Relaxed crystal structures

Sc2ZrOs2Cd (P4/mmm), relaxed in r2SCAN:
{"group": "P4/mmm", "cell": {"a": 3.257, "c": 10.541}, "sites": [["Sc", "2g", 0, 0, 0.3037], ["Zr", "1a", 0, 0, 0], ["Os", "2h", 0.5, 0.5, 0.1559], ["Cd", "1d", 0.5, 0.5, 0.5]]}

Sc2ZrAg2Cd (P4/mmm), relaxed in r2SCAN:
{"group": "P4/mmm", "cell": {"a": 3.446, "c": 10.435}, "sites": [["Sc", "2g", 0, 0, 0.3227], ["Zr", "1a", 0, 0, 0], ["Ag", "2h", 0.5, 0.5, 0.1731], ["Cd", "1d", 0.5, 0.5, 0.5]]}

Sc2Rh3Zn (P-3m1), relaxed in r2SCAN:
{"group": "P-3m1", "cell": {"a": 4.444, "c": 5.365}, "sites": [["Sc", "2d", "1/3", "2/3", 0.1856], ["Rh", "1a", 0, 0, 0], ["Rh", "2d", "1/3", "2/3", 0.6728], ["Zn", "1b", 0, 0, 0.5]]}

Sc4Ni2Hg5 (P2/m), relaxed in r2SCAN:
{"group": "P2/m", "cell": {"a": 7.262, "b": 3.302, "c": 9.028, "beta": 93.24}, "sites": [["Sc", "2m", 0.2877, 0, 0.563], ["Sc", "2m", 0.3223, 0, 0.1612], ["Ni", "2n", 0.4311, 0.5, 0.3689], ["Hg", "1b", 0, 0.5, 0], ["Hg", "2n", 0.0532, 0.5, 0.3374], ["Hg", "2n", 0.3374, 0.5, 0.8578]]}

Sc4Ni2Hg5 (I4/mmm), relaxed in r2SCAN:
{"group": "I4/mmm", "cell": {"a": 3.234, "c": 41.48}, "sites": [["Hg", "2a", 0, 0, 0], ["Sc", "4e", 0, 0, 0.452], ["Ni", "4e", 0, 0, 0.0846], ["Sc", "4e", 0, 0, 0.3785], ["Hg", "4e", 0, 0, 0.1705], ["Hg", "4e", 0, 0, 0.2764]]}

Sc3TaN4 (P63/mmc), relaxed in r2SCAN:
{"group": "P6_3/mmc", "cell": {"a": 3.115, "c": 20.929}, "sites": [["Sc", "2a", 0, 0, 0], ["Sc", "4f", "1/3", "2/3", 0.6247], ["Ta", "2c", "1/3", "2/3", 0.25], ["N", "4f", "1/3", "2/3", 0.0627], ["N", "4e", 0, 0, 0.1874]]}
